Relaxed structures from a DFT study of these cases:
- an O vacancy with added 2 F near the interface of amorphous SiO2 on amorphous InGaZnO4
- an O vacancy near the interface of amorphous SiO2 on amorphous InGaZnO4

They can include metastable forms and reference structures, such as a clean host or a free molecule. Learned potentials proposed many of the starting structures, and made any amorphous part.

A periodic cell (F2Ga20In20O149Si35Zn20, charge +2), relaxed in r2SCAN:
246
Lattice="11 0 0 0 11 0 0 0 26.3236" pbc="T T T"
O 4.781 10.276 0.099
O 7.663 9.885 0.246
Si 9.356 10.028 0.193
O 6.774 1.862 0.407
O 1.589 7.509 0.473
O 9.752 0.504 0.603
Zn 8.877 2.142 0.641
O 4.687 3.705 0.583
Zn 0.441 5.826 0.557
Ga 6.34 0.129 0.738
O 2.177 2.552 0.749
O 9.553 6.187 0.784
O 2.099 10.441 0.769
In 5.38 5.752 0.87
O 6.533 7.469 1.194
O 10.073 8.981 1.26
Ga 1.108 8.929 1.694
In 8.507 7.517 1.889
Zn 2.961 3.929 2.005
In 1.943 1.049 2.208
O 9.025 3.286 2.203
O 0.995 4.8 2.245
O 6.091 10.813 2.513
O 4.269 5.41 2.654
O 2.875 8.523 2.727
Zn 4.705 9.39 2.673
Ga 10.683 3.596 2.882
O 0.822 10.284 3.085
O 6 2.865 3.192
O 0.418 1.981 3.276
F 0.489 7.697 3.255
O 3.54 10.976 3.326
Zn 7.854 2.519 3.495
O 3.112 2.593 3.479
F 9.488 6.345 3.471
Zn 3.662 7.015 3.706
O 8.136 8.599 3.672
Ga 5.506 4.529 3.787
Zn 7.433 10.333 3.882
In 5.045 1.229 4.022
O 6.933 5.658 3.976
Zn 0.768 5.767 4.059
Ga 2.304 9.816 4.096
O 8.57 0.873 4.259
O 5.143 8.241 4.305
In 10.662 0.591 4.639
O 10.444 4.315 4.636
In 9.878 8.113 4.754
O 2.44 6.152 4.939
Zn 6.805 7.408 4.936
Ga 2.56 2.226 5.204
In 8.48 4.979 5.265
O 6.193 10.922 5.303
O 1.734 0.585 5.415
O 4.746 4.56 5.462
O 7.33 3.191 5.611
O 2.638 9.011 5.678
O 10.568 9.783 5.682
O 4.254 1.871 5.934
O 0.157 6.95 6.035
O 8.531 6.972 5.958
Zn 5.043 9.34 5.979
O 1.88 3.558 6.345
Ga 3.169 4.991 6.316
In 7.912 1.247 6.371
O 10.109 1.76 6.39
Zn 10.855 3.575 6.47
Ga 1.869 7.514 6.451
Ga 5.675 3.544 6.74
O 6.214 7.976 6.976
In 2.032 10.491 7.232
O 9.408 4.767 7.293
O 2.998 6.424 7.435
Ga 9.968 6.617 7.496
O 8.2 10.512 7.484
O 6.146 1.856 7.633
Zn 10.064 9.806 7.554
O 4.255 10.163 7.566
Ga 4.516 0.99 7.672
O 6.552 4.93 7.728
O 4.007 3.917 7.909
Ga 7.545 8.843 7.91
O 1.53 8.631 8.138
O 2.748 1.257 8.251
O 9.249 8.141 8.311
Zn 10.325 1.612 8.404
Ga 2.382 3.047 8.422
Zn 5.661 6.631 8.383
O 8.496 2.238 8.511
O 0.317 10.974 8.465
Ga 7.972 4.062 8.59
O 0.525 3.236 8.738
O 0.355 6.143 8.739
Ga 6.825 1.483 9.438
In 2.266 6.973 9.372
O 4.334 7.648 9.485
O 6.853 9.1 9.618
O 5.052 0.712 9.702
Ga 10.761 4.682 9.652
Zn 4.841 4.137 9.802
In 4.767 9.617 9.755
O 8.93 4.931 9.941
Zn 0.897 9.633 9.932
O 6.626 3.304 9.961
O 3.12 3.064 10.23
O 6.249 6.117 10.436
O 3.449 5.589 10.567
O 2.813 10.122 10.705
O 10.313 10.356 10.818
O 7.687 0.709 10.903
In 3.106 1.135 10.903
In 8.383 9.579 10.921
O 1.341 8.032 11.053
Ga 7.902 5.885 11.21
O 0.519 4.994 11.313
Ga 4.743 6.751 11.318
O 9.787 2.549 11.4
Zn 2.358 4.287 11.513
O 8.928 7.352 11.661
Ga 10.576 0.917 11.811
In 7.764 2.722 11.814
O 1.266 1.623 11.94
O 4.742 8.53 12.03
In 0.134 6.926 12.348
O 5.732 2.534 12.379
Zn 10.602 3.858 12.62
O 7.604 4.692 12.592
In 2.677 8.974 12.711
O 7.562 9.488 12.855
O 3.597 1.1 12.993
O 4.538 5.737 13.061
O 9.885 0.061 13.358
O 2.415 4.189 13.443
O 2.17 6.895 13.361
Si 5.08 1.527 13.51
Ga 5.719 9.199 13.541
O 10.24 5.517 13.64
Zn 8.494 7.902 13.585
O 5.919 0.143 13.664
Zn 7.892 0.234 13.69
O 10.387 8.415 13.672
O 1.335 10.211 13.72
In 5.935 4.268 13.869
Si 3.084 5.642 13.888
In 1.899 2.031 13.964
O 8.197 2.117 13.992
O 10.837 2.678 14.122
Si 10.806 9.914 14.125
O 6.606 7.733 14.365
O 4.045 9.233 14.501
O 5.025 2.571 14.727
Si 9.446 2.562 14.969
Si 9.749 5.473 15.186
O 8.627 6.667 15.371
O 9.068 4.046 15.505
O 6.345 5.291 15.534
O 3.404 5.654 15.47
Si 6.972 6.734 15.617
O 10.336 10.06 15.676
O 2.124 2.031 15.94
O 0.005 5.712 16.147
Si 4.022 9.695 16.084
O 9.692 1.565 16.205
O 5.36 10.581 16.267
O 2.713 10.533 16.493
O 7.873 10.77 16.453
Si 9.474 0.023 16.65
O 4.392 3.744 17.039
Si 3.571 5.118 17.004
O 6.615 7.423 17.022
Si 2.449 1.018 17.135
O 4.177 8.453 17.086
Si 6.489 0.183 17.238
O 6.285 1.785 17.348
O 2.072 4.936 17.605
Si 0.562 5.516 17.647
Si 4.954 2.535 17.929
Si 5.228 7.509 17.875
O 3.768 1.432 17.997
O 4.434 6.112 17.956
O 1.226 0.976 18.185
O 9.907 10.77 18.171
O 0.572 6.998 18.302
O 10.573 4.544 18.49
O 6.448 10.549 18.726
Si 10.898 0.717 19.049
O 10.043 2.07 19.305
O 5.719 8.091 19.311
O 5.375 3.093 19.395
O 2.606 8.114 19.623
Si 1.166 7.375 19.745
Si 10.333 3.581 19.77
Si 5.866 9.612 19.907
O 4.346 9.978 20.349
O 0.283 0.016 20.441
O 3.132 3.964 20.394
O 0.172 8.377 20.535
Si 4.714 3.845 20.649
O 1.376 6.01 20.573
O 0.661 3.499 20.674
O 9.13 4.143 20.729
O 5.24 5.37 20.839
Si 3.334 8.84 20.885
Si 1.799 4.543 21.072
Si 0.606 9.723 21.344
O 6.745 9.758 21.251
O 2.178 9.591 21.731
O 4.072 7.678 21.763
O 4.991 3.02 22.012
Si 5.031 6.411 22.057
Si 8.848 3.956 22.31
O 6.52 6.939 22.375
O 7.565 3.024 22.558
O 1.97 4.652 22.67
O 10.818 9.837 22.731
O 6.081 0.82 22.843
Si 6.75 10.348 22.782
O 8.927 8.023 22.937
Si 6.123 2.416 22.986
O 10.184 3.4 23.027
O 8.558 5.389 23.11
Si 7.846 6.879 23.249
O 8.319 10.576 23.166
O 4.405 5.571 23.328
Si 9.453 9.476 23.47
O 6.051 9.364 23.84
Si 2.947 5.063 23.869
O 5.79 2.848 24.52
Si 10.628 3.389 24.59
O 2.341 6.37 24.643
O 0.804 2.306 24.823
O 3.001 3.736 24.821
O 7.501 6.903 24.844
O 2.877 9.102 25.049
O 9.766 9.458 25.057
O 3.075 0.954 25.179
O 10.968 4.875 25.182
Si 2.302 2.396 25.449
O 9.203 3.11 25.361
In 8.72 5.224 25.541
Si 2.773 7.571 25.634
In 6.159 8.428 25.626
Si 3.207 10.477 25.878
Si 5.988 3.175 26.087
O 4.312 7.232 26.107
O 6.918 4.517 26.311

A periodic cell (F2Ga20In20O149Si35Zn20), relaxed in r2SCAN:
246
Lattice="11 0 0 0 11 0 0 0 26.3236" pbc="T T T"
O 4.803 10.287 0.061
O 7.672 9.882 0.243
Si 9.369 10.022 0.188
O 6.787 1.855 0.391
O 9.77 0.509 0.52
O 1.6 7.517 0.467
Zn 8.892 2.139 0.649
O 4.697 3.7 0.558
Zn 0.445 5.835 0.578
Ga 6.35 0.127 0.747
O 2.186 2.572 0.753
O 9.565 6.216 0.767
O 2.12 10.456 0.766
In 5.38 5.739 0.884
O 6.557 7.441 1.174
O 10.084 8.993 1.263
Ga 1.125 8.929 1.719
In 8.525 7.526 1.898
Zn 2.904 3.959 2.058
In 1.944 1.061 2.216
O 9.005 3.304 2.188
O 0.978 4.808 2.257
O 6.092 10.798 2.508
O 4.256 5.402 2.65
O 2.864 8.535 2.729
Zn 4.701 9.393 2.717
Ga 10.658 3.601 2.889
O 0.826 10.296 3.075
O 0.383 1.974 3.24
O 5.979 2.852 3.171
F 0.478 7.696 3.241
O 3.543 10.987 3.319
Zn 7.843 2.521 3.494
O 3.078 2.599 3.485
F 9.489 6.338 3.462
Zn 3.647 7.022 3.721
O 8.135 8.591 3.668
Ga 5.497 4.513 3.788
Zn 7.431 10.324 3.902
In 5.056 1.219 4.044
O 6.926 5.639 3.961
Zn 0.738 5.767 4.117
Ga 2.294 9.852 4.119
O 8.563 0.871 4.234
O 5.132 8.228 4.296
In 10.646 0.596 4.64
O 10.423 4.306 4.637
In 9.868 8.108 4.766
O 2.444 6.128 4.93
Zn 6.794 7.393 4.934
Ga 2.554 2.217 5.218
In 8.456 4.969 5.282
O 6.176 10.904 5.306
O 1.739 0.565 5.39
O 4.738 4.543 5.459
O 7.312 3.176 5.59
O 2.644 8.999 5.668
O 10.588 9.774 5.671
O 4.247 1.869 5.929
O 0.17 6.924 6.015
O 8.537 6.959 5.955
Zn 5.04 9.325 5.991
O 1.866 3.555 6.336
Ga 3.163 4.979 6.319
In 7.933 1.249 6.376
O 10.115 1.75 6.371
Zn 10.839 3.553 6.482
Ga 1.87 7.516 6.471
Ga 5.664 3.531 6.745
O 6.199 7.96 6.98
In 2.007 10.475 7.24
O 9.403 4.753 7.287
O 3.007 6.408 7.435
O 8.206 10.476 7.43
Ga 9.969 6.6 7.484
O 6.133 1.841 7.617
Zn 10.072 9.79 7.56
O 4.228 10.154 7.575
Ga 4.498 0.979 7.677
O 6.558 4.927 7.698
O 3.998 3.902 7.911
Ga 7.543 8.822 7.894
O 1.526 8.591 8.105
O 2.727 1.261 8.207
O 9.246 8.119 8.297
Zn 10.323 1.587 8.417
Ga 2.37 3.036 8.434
Zn 5.659 6.624 8.389
O 8.479 2.224 8.48
O 0.32 10.947 8.462
Ga 7.96 4.047 8.59
O 0.515 3.228 8.738
O 0.358 6.123 8.726
Ga 6.806 1.493 9.424
In 2.261 6.973 9.377
O 4.327 7.647 9.494
O 6.846 9.111 9.596
O 5.021 0.725 9.688
Ga 10.757 4.673 9.656
In 4.759 9.621 9.744
Zn 4.821 4.117 9.82
O 6.61 3.319 9.936
O 8.928 4.918 9.931
Zn 0.897 9.662 9.98
O 3.098 3.048 10.236
O 6.266 6.136 10.431
O 3.462 5.572 10.569
O 2.824 10.127 10.727
O 7.652 0.717 10.869
In 8.352 9.656 10.904
O 10.295 10.368 10.857
In 3.118 1.137 10.959
O 1.357 8.015 11.06
Ga 7.91 5.863 11.217
O 0.519 4.99 11.313
Ga 4.752 6.746 11.314
O 9.758 2.542 11.42
Zn 2.35 4.285 11.523
O 8.954 7.313 11.662
Ga 10.561 0.923 11.841
In 7.727 2.689 11.812
O 1.259 1.622 11.967
O 4.745 8.521 12.034
In 0.118 6.925 12.336
O 5.699 2.525 12.356
Zn 10.568 3.856 12.616
O 7.594 4.669 12.591
In 2.681 8.952 12.71
O 7.561 9.492 12.827
O 3.588 1.116 13.041
O 4.549 5.738 13.071
O 9.908 0.075 13.415
O 2.171 6.887 13.377
Si 5.087 1.548 13.533
O 2.432 4.189 13.455
Zn 8.495 7.91 13.546
Ga 5.74 9.211 13.523
O 10.236 5.516 13.649
O 5.913 0.147 13.663
Zn 7.891 0.229 13.707
O 10.391 8.409 13.688
O 1.355 10.179 13.741
In 5.933 4.233 13.889
Si 3.097 5.644 13.889
In 1.896 2.05 13.989
O 8.201 2.121 14.007
O 10.845 2.697 14.143
Si 10.823 9.903 14.137
O 6.623 7.76 14.386
O 4.062 9.225 14.504
O 5.054 2.548 14.777
Si 9.451 2.562 14.973
Si 9.747 5.471 15.19
O 8.636 6.662 15.402
O 9.08 4.043 15.536
O 6.34 5.306 15.533
O 3.404 5.659 15.48
Si 6.982 6.74 15.612
O 10.372 10.043 15.704
O 2.08 2.033 15.974
O 0.017 5.712 16.145
Si 4.038 9.697 16.072
O 9.701 1.561 16.216
O 5.377 10.579 16.278
O 2.733 10.536 16.494
O 7.894 10.757 16.467
Si 9.497 0.017 16.648
Si 3.583 5.124 17.006
O 6.629 7.422 17.032
Si 2.459 1.017 17.137
O 4.395 3.752 17.06
O 4.187 8.463 17.092
Si 6.509 0.182 17.235
O 6.312 1.783 17.361
O 2.084 4.946 17.621
Si 0.572 5.518 17.637
Si 4.97 2.53 17.916
Si 5.239 7.513 17.866
O 3.787 1.427 17.995
O 4.438 6.121 17.965
O 1.269 0.938 18.233
O 9.921 10.767 18.179
O 0.574 7 18.301
O 10.588 4.548 18.494
O 6.465 10.55 18.73
Si 10.916 0.704 19.056
O 10.07 2.066 19.306
O 5.722 8.091 19.314
O 5.394 3.082 19.391
O 2.614 8.129 19.612
Si 1.183 7.375 19.735
Si 10.351 3.578 19.765
Si 5.88 9.611 19.901
O 3.147 3.943 20.402
O 4.362 9.983 20.355
O 0.262 0.006 20.465
O 0.187 8.365 20.541
Si 4.733 3.832 20.641
O 1.413 6.011 20.561
O 0.675 3.505 20.675
O 9.146 4.133 20.725
O 5.246 5.362 20.829
Si 3.347 8.843 20.877
Si 1.819 4.543 21.068
O 6.761 9.751 21.246
Si 0.613 9.712 21.352
O 4.077 7.673 21.75
O 2.191 9.592 21.725
O 5.02 3.01 22.005
Si 5.039 6.406 22.045
Si 8.868 3.947 22.307
O 6.528 6.931 22.355
O 7.593 2.999 22.546
O 1.981 4.665 22.664
O 10.84 9.804 22.749
O 6.102 0.807 22.843
Si 6.772 10.334 22.779
O 8.932 8.007 22.911
Si 6.148 2.405 22.983
O 10.206 3.406 23.027
O 8.56 5.38 23.09
O 8.345 10.563 23.15
Si 7.851 6.866 23.238
O 4.415 5.569 23.317
Si 9.462 9.45 23.471
O 6.083 9.342 23.831
Si 2.954 5.076 23.868
O 5.813 2.847 24.508
Si 10.641 3.402 24.597
O 2.357 6.393 24.623
O 0.819 2.317 24.821
O 3.009 3.749 24.814
O 7.506 6.893 24.827
O 2.89 9.113 25.045
O 9.754 9.407 25.055
O 3.086 0.97 25.176
O 10.99 4.884 25.183
O 9.212 3.12 25.355
Si 2.314 2.41 25.459
In 8.73 5.226 25.56
Si 2.784 7.582 25.635
In 6.174 8.425 25.637
Si 3.222 10.49 25.878
Si 6.003 3.173 26.082
O 4.321 7.232 26.104
O 6.928 4.516 26.302

A periodic cell (F2Ga20In20O149Si35Zn20), relaxed in r2SCAN:
246
Lattice="11 0 0 0 11 0 0 0 26.3236" pbc="T T T"
Si 9.391 10.016 0.123
O 7.707 9.875 0.231
O 6.843 1.874 0.339
O 9.83 0.493 0.449
O 1.595 7.568 0.368
O 4.728 3.673 0.544
Zn 8.937 2.114 0.585
Zn 0.451 5.92 0.642
Ga 6.384 0.147 0.704
O 2.165 10.449 0.727
O 2.19 2.586 0.768
In 5.375 5.737 0.853
O 9.539 6.135 1.027
O 6.597 7.416 1.135
O 10.129 8.955 1.159
Ga 1.053 9.042 1.598
In 8.524 7.606 1.994
O 9.052 3.257 2.139
Zn 2.897 3.949 2.062
In 1.97 1.071 2.221
O 1.003 4.859 2.289
O 6.277 10.939 2.488
O 4.237 5.372 2.615
Ga 10.657 3.664 2.893
O 2.09 8.232 2.96
O 0.874 10.451 2.995
O 5.973 2.882 3.21
Zn 5.17 9.479 3.181
O 3.61 10.76 3.208
F 10.383 7.244 3.35
O 0.467 2.108 3.37
O 3.167 2.5 3.448
Zn 7.83 2.567 3.418
Zn 3.42 6.956 3.536
F 9.554 10.042 3.534
Ga 5.494 4.547 3.794
O 7.817 8.402 3.79
O 6.991 5.603 3.949
In 5.011 1.203 3.972
Zn 7.558 10.393 3.998
Ga 2.251 9.786 4.068
Zn 0.639 5.902 4.183
O 4.913 7.96 4.247
O 8.455 1.083 4.441
In 10.636 0.612 4.614
O 10.262 4.495 4.573
O 2.358 6.138 4.951
Zn 6.636 7.307 4.962
In 9.679 8.404 4.989
O 5.85 10.559 5.039
Ga 2.57 2.234 5.202
O 1.815 0.575 5.322
O 4.735 4.627 5.465
In 8.341 4.979 5.458
O 7.229 3.223 5.722
O 2.683 9.021 5.684
O 4.314 1.932 5.912
O 10.847 9.857 5.866
O 8.521 6.988 6.035
O 0.117 7.055 6.046
Zn 4.79 9.167 6.018
O 1.867 3.588 6.274
Ga 3.135 5.028 6.287
O 10.234 1.823 6.397
Zn 10.859 3.65 6.386
In 8.068 1.409 6.51
Ga 1.837 7.569 6.49
Ga 5.597 3.507 6.748
O 6.115 7.905 6.939
O 8.213 10.348 6.988
In 1.88 10.512 7.18
O 9.434 4.779 7.339
O 2.956 6.424 7.444
Ga 9.956 6.668 7.515
Ga 4.467 0.944 7.627
O 4.176 10.137 7.625
O 6.14 1.735 7.658
O 6.549 4.923 7.722
Zn 10.034 9.867 7.673
Ga 7.481 8.838 7.772
O 3.998 3.918 7.911
O 2.698 1.29 8.103
O 1.536 8.641 8.154
O 9.178 8.185 8.337
Ga 2.389 3.047 8.444
Zn 5.652 6.599 8.405
O 0.298 0.012 8.548
Zn 10.409 1.702 8.457
O 8.511 2.232 8.504
Ga 7.933 4.039 8.634
O 0.562 3.308 8.753
O 0.317 6.211 8.774
In 2.264 6.991 9.389
Ga 6.689 1.468 9.488
O 4.337 7.634 9.504
O 6.823 9.277 9.457
O 4.929 0.738 9.744
Ga 10.751 4.724 9.652
In 4.704 9.625 9.723
Zn 4.801 4.112 9.835
O 6.587 3.309 9.944
O 8.921 4.89 9.966
Zn 0.912 9.657 9.999
O 3.093 3.031 10.242
O 6.29 6.169 10.448
O 3.472 5.56 10.57
In 8.333 9.612 10.849
O 2.805 10.118 10.764
O 7.641 0.705 10.856
O 10.284 10.309 10.891
In 3.116 1.128 11.006
O 1.37 7.999 11.084
Ga 7.917 5.857 11.243
O 0.519 4.987 11.317
Ga 4.758 6.739 11.324
O 9.766 2.502 11.418
Zn 2.345 4.28 11.52
O 8.961 7.314 11.653
Ga 10.561 0.88 11.846
In 7.74 2.668 11.822
O 1.253 1.599 11.984
O 4.747 8.51 12.036
O 5.707 2.501 12.356
In 0.127 6.912 12.351
Zn 10.574 3.831 12.603
O 7.595 4.647 12.596
In 2.686 8.936 12.724
O 7.551 9.479 12.777
O 3.594 1.111 13.077
O 4.558 5.724 13.07
O 9.913 0.057 13.436
O 2.177 6.87 13.388
Si 5.103 1.534 13.545
O 2.442 4.173 13.452
Zn 8.503 7.923 13.534
Ga 5.745 9.2 13.515
O 10.227 5.495 13.639
O 5.925 0.131 13.668
Zn 7.902 0.204 13.69
O 10.395 8.391 13.704
O 1.361 10.163 13.753
In 5.943 4.223 13.899
Si 3.106 5.628 13.891
In 1.892 2.043 14.003
O 8.209 2.102 14.002
O 10.848 2.692 14.145
Si 10.831 9.885 14.153
O 6.653 7.765 14.382
O 4.072 9.207 14.505
O 5.091 2.536 14.787
Si 9.454 2.549 14.974
Si 9.753 5.454 15.187
O 8.652 6.65 15.41
O 9.078 4.029 15.534
O 6.346 5.313 15.529
O 3.421 5.644 15.477
Si 7.001 6.74 15.611
O 10.391 10.024 15.72
O 2.106 2.039 15.981
O 0.036 5.686 16.128
Si 4.051 9.686 16.072
O 9.712 1.547 16.213
O 5.391 10.566 16.272
O 2.75 10.534 16.487
O 7.909 10.74 16.457
Si 9.509 0.003 16.652
O 4.414 3.74 17.047
Si 3.602 5.111 17.003
O 6.642 7.426 17.026
Si 2.482 1.013 17.137
O 4.197 8.453 17.095
Si 6.525 0.168 17.227
O 6.332 1.769 17.35
O 2.103 4.933 17.616
Si 0.591 5.502 17.623
Si 4.993 2.522 17.907
Si 5.254 7.504 17.864
O 3.809 1.42 17.996
O 4.46 6.108 17.959
O 1.283 0.929 18.22
O 9.932 10.758 18.182
O 0.592 6.984 18.286
O 10.607 4.532 18.478
O 6.485 10.536 18.719
Si 10.934 0.698 19.048
O 10.088 2.057 19.295
O 5.743 8.077 19.309
O 5.427 3.09 19.37
O 2.636 8.099 19.598
Si 1.196 7.362 19.722
Si 10.383 3.566 19.754
Si 5.896 9.6 19.89
O 4.375 9.968 20.331
O 3.194 3.987 20.382
O 0.296 0.009 20.455
O 0.206 8.369 20.511
O 0.722 3.483 20.644
Si 4.778 3.848 20.623
O 1.405 6.003 20.564
O 9.185 4.123 20.714
O 5.321 5.367 20.821
Si 3.37 8.822 20.858
Si 1.847 4.537 21.053
O 6.772 9.745 21.234
Si 0.645 9.707 21.329
O 4.101 7.656 21.734
O 2.218 9.575 21.705
O 5.059 3.009 21.975
Si 5.078 6.403 22.039
Si 8.897 3.963 22.298
O 6.541 6.957 22.397
O 7.639 2.988 22.535
O 2.011 4.634 22.651
O 10.877 9.806 22.726
O 6.125 0.809 22.826
O 8.958 8.017 22.845
Si 6.801 10.339 22.761
Si 6.184 2.407 22.959
O 10.249 3.467 23.032
O 8.572 5.394 23.04
O 8.38 10.58 23.096
Si 7.898 6.872 23.227
O 4.449 5.547 23.293
Si 9.484 9.453 23.414
Si 2.98 5.088 23.843
O 6.138 9.349 23.829
O 5.828 2.857 24.475
O 2.386 6.437 24.535
Si 10.648 3.494 24.609
O 0.824 2.411 24.849
O 3.022 3.799 24.841
O 7.613 6.928 24.831
O 2.946 9.147 24.987
O 9.758 9.392 24.997
O 3.085 1.01 25.168
O 10.957 4.986 25.224
O 9.222 3.191 25.354
Si 2.327 2.451 25.469
Si 2.798 7.614 25.567
In 6.202 8.428 25.631
In 8.755 5.293 25.678
Si 3.268 10.516 25.84
Si 6.032 3.18 26.047
O 4.323 7.241 26.081
O 6.922 4.546 26.262
O 4.856 10.339 26.313

A periodic cell (F2Ga20In20O149Si35Zn20), relaxed in r2SCAN:
246
Lattice="11 0 0 0 11 0 0 0 26.3236" pbc="T T T"
O 4.805 10.278 0.064
O 7.673 9.872 0.245
Si 9.371 10.013 0.19
O 6.788 1.846 0.392
O 9.772 0.5 0.522
O 1.603 7.507 0.469
O 4.698 3.692 0.56
Zn 0.448 5.825 0.58
Ga 6.352 0.117 0.748
Zn 8.894 2.13 0.65
O 2.188 2.561 0.753
O 9.568 6.205 0.772
O 2.122 10.445 0.768
In 5.383 5.73 0.887
O 6.561 7.432 1.176
O 10.086 8.983 1.265
Ga 1.128 8.919 1.721
In 8.528 7.516 1.901
Zn 2.909 3.948 2.057
In 1.947 1.051 2.218
O 9.008 3.294 2.19
O 0.981 4.798 2.257
O 6.095 10.789 2.51
O 4.259 5.392 2.653
O 2.867 8.525 2.731
Zn 4.704 9.383 2.719
Ga 10.661 3.591 2.89
O 0.829 10.286 3.077
O 0.386 1.964 3.241
O 5.982 2.842 3.173
F 0.482 7.686 3.243
O 3.546 10.977 3.321
Zn 7.846 2.511 3.496
O 3.081 2.589 3.486
F 9.492 6.329 3.466
Zn 3.65 7.013 3.723
O 8.138 8.581 3.67
Ga 5.501 4.503 3.791
Zn 7.434 10.314 3.904
In 5.059 1.209 4.046
O 6.929 5.63 3.963
Zn 0.742 5.758 4.117
Ga 2.297 9.842 4.121
O 8.566 0.861 4.237
O 5.135 8.218 4.298
In 10.649 0.587 4.642
O 10.428 4.297 4.638
In 9.871 8.099 4.769
O 2.447 6.119 4.932
Zn 6.797 7.383 4.935
Ga 2.557 2.208 5.22
In 8.461 4.96 5.282
O 6.179 10.894 5.308
O 1.743 0.555 5.391
O 4.741 4.534 5.461
O 7.316 3.167 5.591
O 2.648 8.989 5.67
O 10.591 9.764 5.673
O 4.25 1.86 5.931
O 0.173 6.915 6.017
O 8.54 6.95 5.957
Zn 5.043 9.316 5.993
O 1.869 3.546 6.338
Ga 3.166 4.969 6.32
In 7.937 1.24 6.378
O 10.118 1.741 6.372
Zn 10.843 3.544 6.483
Ga 1.873 7.507 6.473
Ga 5.668 3.522 6.747
O 6.202 7.951 6.981
In 2.011 10.466 7.242
O 9.407 4.744 7.289
O 3.01 6.398 7.437
O 8.21 10.467 7.432
Ga 9.972 6.591 7.486
O 6.136 1.832 7.619
Zn 10.075 9.781 7.563
O 4.232 10.145 7.576
Ga 4.502 0.97 7.679
O 6.562 4.918 7.7
O 4.002 3.893 7.913
Ga 7.546 8.813 7.896
O 1.529 8.582 8.107
O 2.731 1.252 8.21
O 9.249 8.11 8.299
Zn 10.328 1.578 8.419
Ga 2.374 3.027 8.437
Zn 5.662 6.615 8.39
O 8.483 2.215 8.481
O 0.324 10.939 8.463
Ga 7.964 4.038 8.591
O 0.519 3.219 8.741
O 0.361 6.114 8.728
Ga 6.811 1.484 9.426
In 2.264 6.964 9.378
O 4.33 7.638 9.495
O 6.849 9.101 9.598
O 5.025 0.715 9.689
Ga 10.761 4.664 9.658
In 4.762 9.611 9.746
Zn 4.825 4.108 9.822
O 6.614 3.31 9.937
O 8.931 4.909 9.932
Zn 0.901 9.653 9.981
O 3.102 3.04 10.239
O 6.268 6.125 10.433
O 3.465 5.563 10.571
O 2.827 10.118 10.728
O 7.656 0.708 10.871
In 8.356 9.645 10.905
O 10.299 10.359 10.858
In 3.121 1.128 10.96
O 1.36 8.007 11.061
Ga 7.912 5.855 11.218
O 0.523 4.981 11.315
Ga 4.755 6.737 11.316
O 9.762 2.534 11.421
Zn 2.353 4.276 11.525
O 8.957 7.305 11.663
Ga 10.564 0.914 11.841
In 7.73 2.681 11.813
O 1.262 1.613 11.967
O 4.748 8.512 12.035
In 0.121 6.916 12.338
O 5.703 2.516 12.357
Zn 10.572 3.847 12.618
O 7.597 4.66 12.592
In 2.684 8.943 12.712
O 7.564 9.483 12.828
O 3.591 1.108 13.042
O 4.552 5.729 13.073
O 9.911 0.066 13.415
O 2.174 6.878 13.378
Si 5.091 1.539 13.533
O 2.434 4.18 13.457
Zn 8.498 7.901 13.547
Ga 5.744 9.203 13.524
O 10.239 5.507 13.65
O 5.916 0.139 13.663
Zn 7.894 0.22 13.707
O 10.394 8.4 13.689
O 1.358 10.171 13.743
In 5.936 4.224 13.891
Si 3.099 5.635 13.891
In 1.899 2.04 13.99
O 8.204 2.112 14.008
O 10.848 2.688 14.144
Si 10.825 9.895 14.138
O 6.626 7.751 14.388
O 4.065 9.215 14.505
O 5.058 2.539 14.778
Si 9.454 2.554 14.975
Si 9.749 5.462 15.191
O 8.639 6.654 15.403
O 9.082 4.034 15.537
O 6.342 5.298 15.534
O 3.407 5.65 15.482
Si 6.984 6.731 15.614
O 10.374 10.035 15.705
O 2.082 2.022 15.975
O 0.019 5.702 16.146
Si 4.041 9.688 16.073
O 9.704 1.553 16.217
O 5.379 10.571 16.279
O 2.735 10.525 16.496
O 7.896 10.749 16.468
Si 9.499 0.008 16.649
Si 3.585 5.116 17.007
O 6.633 7.412 17.034
Si 2.461 1.007 17.138
O 4.396 3.743 17.061
O 4.191 8.453 17.093
Si 6.511 0.173 17.237
O 6.313 1.774 17.363
O 2.086 4.938 17.624
Si 0.574 5.508 17.638
Si 4.97 2.521 17.917
Si 5.243 7.503 17.868
O 3.788 1.418 17.997
O 4.441 6.112 17.966
O 1.27 0.928 18.233
O 9.922 10.758 18.18
O 0.574 6.99 18.303
O 10.59 4.539 18.495
O 6.467 10.54 18.731
Si 10.918 0.695 19.057
O 10.072 2.056 19.308
O 5.725 8.081 19.316
O 5.394 3.073 19.392
O 2.615 8.119 19.613
Si 1.183 7.366 19.737
Si 10.353 3.569 19.766
Si 5.881 9.601 19.903
O 3.149 3.938 20.406
O 4.363 9.973 20.356
O 0.187 8.357 20.542
O 0.264 10.998 20.467
Si 4.734 3.823 20.643
O 1.412 6.003 20.564
O 0.678 3.496 20.676
O 9.148 4.124 20.726
O 5.251 5.352 20.832
Si 3.348 8.833 20.878
Si 1.819 4.535 21.071
O 6.761 9.743 21.248
Si 0.615 9.703 21.354
O 2.192 9.582 21.726
O 4.078 7.662 21.75
O 5.021 3.001 22.006
Si 5.041 6.397 22.047
Si 8.869 3.938 22.308
O 6.529 6.925 22.359
O 7.595 2.989 22.547
O 1.98 4.656 22.668
O 6.103 0.798 22.846
O 10.842 9.795 22.751
Si 6.773 10.325 22.781
O 8.934 7.998 22.913
Si 6.149 2.396 22.985
O 10.208 3.396 23.028
O 8.561 5.37 23.09
Si 7.853 6.857 23.24
O 8.346 10.554 23.151
O 4.416 5.559 23.318
Si 9.464 9.441 23.473
O 6.084 9.334 23.834
Si 2.956 5.065 23.87
O 5.815 2.84 24.509
Si 10.642 3.393 24.598
O 2.359 6.381 24.628
O 0.819 2.307 24.823
O 3.011 3.737 24.814
O 7.51 6.884 24.829
O 2.892 9.102 25.047
O 9.755 9.398 25.057
O 3.087 0.958 25.176
O 10.991 4.874 25.184
O 9.213 3.11 25.356
Si 2.315 2.399 25.459
In 8.732 5.216 25.563
Si 2.786 7.572 25.638
In 6.177 8.416 25.639
Si 3.223 10.48 25.879
Si 6.004 3.164 26.084
O 4.324 7.222 26.107
O 6.929 4.507 26.304
